Relaxed crystal structures

ScGa7N8 (Cm), relaxed in HSE06:
{"group": "Cm", "cell": {"a": 10.422, "b": 6.448, "c": 7.638, "beta": 132.96}, "sites": [["Sc", "2a", 0, 0, 0], ["Ga", "2a", 0.0884, 0, 0.667], ["Ga", "2a", 0.504, 0, 0.0043], ["Ga", "2a", 0.5812, 0, 0.6644], ["Ga", "4b", 0.2518, 0.2526, 0.5009], ["Ga", "4b", 0.3381, 0.248, 0.1708], ["N", "2a", 0.1983, 0, 0.9997], ["N", "2a", 0.2774, 0, 0.6678], ["N", "2a", 0.6939, 0, 0.0022], ["N", "2a", 0.7629, 0, 0.6543], ["N", "4b", 0.0271, 0.2595, 0.1759], ["N", "4b", 0.4408, 0.2517, 0.502]]}

Sc2InN (P63/mmc), relaxed in HSE06:
{"group": "P6_3/mmc", "cell": {"a": 3.263, "c": 14.818}, "sites": [["Sc", "4f", "1/3", "2/3", 0.5807], ["In", "2c", "1/3", "2/3", 0.25], ["N", "2a", 0, 0, 0]]}

BiScTe3 (R3m), relaxed in HSE06:
{"group": "R3m", "cell": {"a": 4.26, "c": 31.455}, "sites": [["Bi", "3a", 0, 0, 0], ["Sc", "3a", 0, 0, 0.2062], ["Te", "3a", 0, 0, 0.3881], ["Te", "3a", 0, 0, 0.5963], ["Te", "3a", 0, 0, 0.8256]]}

Sc4InN3 (P63/mmc), relaxed in HSE06:
{"group": "P6_3/mmc", "cell": {"a": 3.22, "c": 25.107}, "sites": [["Sc", "4e", 0, 0, 0.1498], ["Sc", "4f", "1/3", "2/3", 0.0499], ["In", "2c", "1/3", "2/3", 0.25], ["N", "2a", 0, 0, 0], ["N", "4f", "1/3", "2/3", 0.6049]]}

SrYScTe4 (P2/m), relaxed in HSE06:
{"group": "P2/m", "cell": {"a": 7.326, "b": 4.365, "c": 7.978, "beta": 107.59}, "sites": [["Sr", "1a", 0, 0, 0], ["Y", "1f", 0, 0.5, 0.5], ["Sc", "1g", 0.5, 0, 0.5], ["Te", "2m", 0.2552, 0, 0.7252], ["Te", "2n", 0.2766, 0.5, 0.2757]]}

SrYScTe4 (Pnma), relaxed in HSE06:
{"group": "Pnma", "cell": {"a": 13.396, "b": 4.329, "c": 15.758}, "sites": [["Sr", "4c", 0.7618, 0.25, 0.6671], ["Sc", "4c", 0.4214, 0.25, 0.094], ["Y", "4c", 0.4381, 0.25, 0.6135], ["Te", "4c", 0.2145, 0.25, 0.1669], ["Te", "4c", 0.1242, 0.25, 0.4721], ["Te", "4c", 0.5263, 0.25, 0.7915], ["Te", "4c", 0.4053, 0.25, 0.4218]]}

Sc3MoN4 (P2/c), relaxed in HSE06:
{"group": "P2/c", "cell": {"a": 5.44, "b": 6.266, "c": 5.393, "beta": 109.33}, "sites": [["Sc", "2e", 0, 0.1253, 0.25], ["Sc", "2e", 0, 0.6275, 0.25], ["Sc", "2f", 0.5, 0.376, 0.25], ["Mo", "2f", 0.5, 0.8864, 0.25], ["N", "4g", 0.2488, 0.1268, 0.0006], ["N", "4g", 0.2525, 0.3722, 0.4996]]}

Sc3MoN4 (Pm-3m), relaxed in HSE06:
{"group": "Pm-3m", "cell": {"a": 4.436}, "sites": [["Mo", "1a", 0, 0, 0], ["Sc", "3c", 0, 0.5, 0.5], ["N", "1b", 0.5, 0.5, 0.5], ["N", "3d", 0.5, 0, 0]]}
